Relaxed structures: Pm-3m YbHg(100) on I41/amd WB(001)

4 cells of YbHg(100) on 5 of WB(001), with [001] along [2-10]; the film is strained by −4.0% and −4.0% in the plane and +5.8% along its normal. The learned potential PET-MAD placed the film on the substrate, for up to three pairs of terminations. DFT then relaxed up to 6 Å on each side of the interface, with the rest of the substrate held and the rest of the film rigid, and the same atoms of each slab alone.

The interface (30 B, 16 Hg, 30 W and 16 Yb atoms), relaxed in r2SCAN+rVV10:
92
Lattice="3.1234 6.2467 0 -6.2467 3.1234 0 0 0 40.96" pbc="T T F"
B -4.686 3.122 6.675
B -1.562 3.122 6.675
B 1.561 3.122 6.675
B -1.562 6.245 6.675
B 1.561 6.245 6.675
W -0.001 1.559 7.161
W -3.124 4.683 7.161
W -0.001 4.683 7.161
W -3.124 7.806 7.161
W -0.001 7.806 7.161
W -4.686 3.121 8.98
W -1.563 3.121 8.98
W 1.561 3.121 8.98
W -1.563 6.244 8.98
W 1.561 6.244 8.98
B -0.002 1.56 9.613
B -3.126 4.683 9.613
B -0.002 4.683 9.613
B -3.126 7.807 9.613
B -0.002 7.807 9.613
B -1.563 1.56 10.7
B -4.686 4.684 10.7
B -1.563 4.684 10.7
B 1.561 4.684 10.7
B -1.563 7.807 10.7
W -3.125 3.122 11.396
W -0.002 3.122 11.396
W -3.125 6.246 11.396
W -0.002 6.246 11.396
W 3.121 6.246 11.396
W 1.558 4.694 13.149
W -1.564 1.562 13.18
W -4.695 4.668 13.163
W -1.562 4.671 13.153
W -1.552 7.822 13.162
B -3.123 6.245 13.824
B -3.124 3.124 13.88
B -0.007 3.12 13.863
B 0.002 6.247 13.862
B -3.123 9.366 13.872
B -3.134 4.679 14.942
B -0.002 4.684 14.933
B -3.113 7.812 14.94
B -0.003 1.569 14.957
B 0.002 7.798 14.961
W -1.577 6.229 15.546
W -4.671 6.264 15.54
W -4.685 3.12 15.612
W -1.574 3.147 15.619
W 1.574 6.22 15.6
W -0.008 1.586 17.39
W -0.001 4.688 17.418
W 0.014 7.783 17.402
W -3.147 4.673 17.517
W -3.102 7.815 17.52
B 1.558 3.117 17.742
B -1.552 6.253 17.757
B -4.693 3.126 17.95
B -1.543 3.136 18.041
B 1.547 6.229 17.966
Yb -0.133 0.606 20.124
Yb -3.213 2.512 20.139
Yb 1.433 3.807 20.119
Yb -1.572 5.507 20.131
Hg -2.421 7.767 22.042
Hg -0.86 3.081 22.083
Hg -4.006 4.703 22.065
Hg 0.694 6.253 22.081
Yb -0.08 0.76 23.961
Yb -3.212 2.332 23.959
Yb 1.476 3.899 23.96
Yb -1.644 5.444 23.957
Hg -0.865 3.109 25.841
Hg -3.988 4.67 25.841
Hg 0.697 6.232 25.841
Hg -2.427 7.794 25.841
Yb -0.084 0.766 27.766
Yb -3.207 2.328 27.766
Yb 1.478 3.89 27.766
Yb -1.646 5.451 27.766
Hg -0.863 3.111 29.8
Hg -3.986 4.672 29.8
Hg 0.699 6.234 29.8
Hg -2.424 7.796 29.8
Yb -0.082 0.764 31.779
Yb -3.205 2.326 31.779
Yb 1.48 3.888 31.779
Yb -1.643 5.449 31.779
Hg -0.86 3.102 33.766
Hg -3.984 4.664 33.766
Hg 0.702 6.226 33.766
Hg -2.422 7.787 33.766

The strained slab of Pm-3m YbHg(100) alone (16 Hg and 16 Yb atoms), relaxed in r2SCAN+rVV10:
32
Lattice="3.1234 6.2467 0 -6.2467 3.1234 0 0 0 28" pbc="T T F"
Yb -0.056 0.768 7.39
Yb -3.179 2.329 7.395
Yb 1.506 3.891 7.389
Yb -1.618 5.453 7.394
Hg -0.835 3.11 9.203
Hg -3.962 4.673 9.203
Hg 0.726 6.232 9.203
Hg -2.401 7.796 9.203
Yb -0.056 0.768 11.155
Yb -3.18 2.329 11.153
Yb 1.505 3.891 11.155
Yb -1.618 5.453 11.154
Hg -0.837 3.11 13.058
Hg -3.961 4.672 13.058
Hg 0.725 6.233 13.058
Hg -2.399 7.795 13.058
Yb -0.056 0.767 14.982
Yb -3.18 2.329 14.982
Yb 1.505 3.891 14.982
Yb -1.618 5.453 14.982
Hg -0.835 3.112 17.016
Hg -3.958 4.674 17.016
Hg 0.727 6.235 17.016
Hg -2.397 7.797 17.016
Yb -0.054 0.765 18.995
Yb -3.178 2.327 18.995
Yb 1.508 3.889 18.995
Yb -1.616 5.451 18.995
Hg -0.833 3.103 20.982
Hg -3.956 4.665 20.982
Hg 0.729 6.227 20.982
Hg -2.394 7.788 20.982

The interface (30 B, 16 Hg, 30 W and 16 Yb atoms), relaxed in r2SCAN+rVV10:
92
Lattice="3.1234 6.2467 0 -6.2467 3.1234 0 0 0 40.96" pbc="T T F"
B -4.686 3.122 6.803
B -1.562 3.122 6.803
B 1.561 3.122 6.803
B -1.562 6.245 6.803
B 1.561 6.245 6.803
W -0.001 1.559 7.289
W -3.124 4.683 7.289
W -0.001 4.683 7.289
W -3.124 7.806 7.289
W -0.001 7.806 7.289
W -4.686 3.121 9.108
W -1.563 3.121 9.108
W 1.561 3.121 9.108
W -1.563 6.244 9.108
W 1.561 6.244 9.108
B -0.002 1.56 9.741
B -3.126 4.683 9.741
B -0.002 4.683 9.741
B -3.126 7.807 9.741
B -0.002 7.807 9.741
B -1.563 1.56 10.827
B -4.686 4.684 10.827
B -1.563 4.684 10.827
B 1.561 4.684 10.827
B -1.563 7.807 10.827
W -3.125 3.122 11.524
W -0.002 3.122 11.524
W -3.125 6.246 11.524
W -0.002 6.246 11.524
W 3.121 6.246 11.524
W -1.564 1.558 13.294
W -4.687 4.684 13.292
W -1.563 4.684 13.292
W 1.56 4.685 13.294
W -1.563 7.807 13.291
B -3.125 3.123 13.986
B -0.002 3.122 13.992
B -3.127 6.245 13.986
B -0.001 6.244 13.992
B 3.12 6.247 13.991
B 0.001 1.562 15.073
B -3.126 4.683 15.078
B -0.005 4.683 15.073
B -3.127 7.811 15.072
B -0.001 7.802 15.073
W -4.684 3.116 15.702
W -1.565 3.117 15.705
W 1.56 3.128 15.708
W 1.56 6.245 15.719
W -1.57 6.251 15.703
W 0.012 1.565 17.563
W -3.126 4.681 17.598
W -0.02 4.68 17.559
W -3.131 7.808 17.576
W 0.004 7.804 17.573
B -4.704 3.122 17.963
B -1.557 3.131 18.011
B 1.55 3.111 18.015
B -1.547 6.244 17.966
B 1.557 6.245 18.037
Hg -3.835 3.028 20.145
Hg -2.415 6.292 20.146
Hg -0.927 1.457 20.203
Hg 0.982 4.71 20.185
Yb -1.538 3.894 21.949
Yb -4.685 5.414 21.981
Yb -0.039 6.965 22.148
Yb -3.068 8.581 22.172
Hg -0.77 1.582 23.991
Hg -3.837 3.136 24.015
Hg 0.773 4.606 23.996
Hg -2.378 6.158 24.017
Yb -1.553 3.87 25.899
Yb -4.676 5.432 25.899
Yb 0.009 6.993 25.899
Yb -3.115 8.555 25.899
Hg -0.772 1.528 27.823
Hg -3.895 3.089 27.823
Hg 0.79 4.651 27.823
Hg -2.334 6.213 27.823
Yb -1.551 3.87 29.844
Yb -4.674 5.431 29.844
Yb 0.011 6.993 29.844
Yb -3.113 8.555 29.844
Hg -0.77 1.527 31.897
Hg -3.893 3.089 31.897
Hg 0.792 4.651 31.897
Hg -2.332 6.212 31.897
Yb -1.55 3.869 33.835
Yb -4.673 5.43 33.835
Yb 0.012 6.992 33.835
Yb -3.112 8.554 33.835

The strained slab of Pm-3m YbHg(100) alone (16 Hg and 16 Yb atoms), relaxed in r2SCAN+rVV10:
32
Lattice="3.1234 6.2467 0 -6.2467 3.1234 0 0 0 28" pbc="T T F"
Hg -0.777 1.527 7.239
Hg -3.9 3.089 7.239
Hg 0.785 4.651 7.239
Hg -2.338 6.212 7.239
Yb -1.558 3.871 9.173
Yb -4.681 5.433 9.173
Yb 0.004 6.994 9.173
Yb -3.12 8.556 9.173
Hg -0.777 1.529 11.08
Hg -3.901 3.091 11.08
Hg 0.784 4.652 11.08
Hg -2.339 6.214 11.08
Yb -1.559 3.872 13.033
Yb -4.682 5.433 13.033
Yb 0.003 6.995 13.033
Yb -3.12 8.556 13.033
Hg -0.778 1.529 14.958
Hg -3.901 3.091 14.958
Hg 0.784 4.652 14.958
Hg -2.339 6.214 14.958
Yb -1.557 3.871 16.978
Yb -4.68 5.433 16.978
Yb 0.005 6.995 16.978
Yb -3.119 8.556 16.978
Hg -0.776 1.528 19.031
Hg -3.899 3.09 19.031
Hg 0.786 4.652 19.031
Hg -2.337 6.214 19.031
Yb -1.556 3.87 20.969
Yb -4.679 5.432 20.969
Yb 0.006 6.993 20.969
Yb -3.118 8.555 20.969
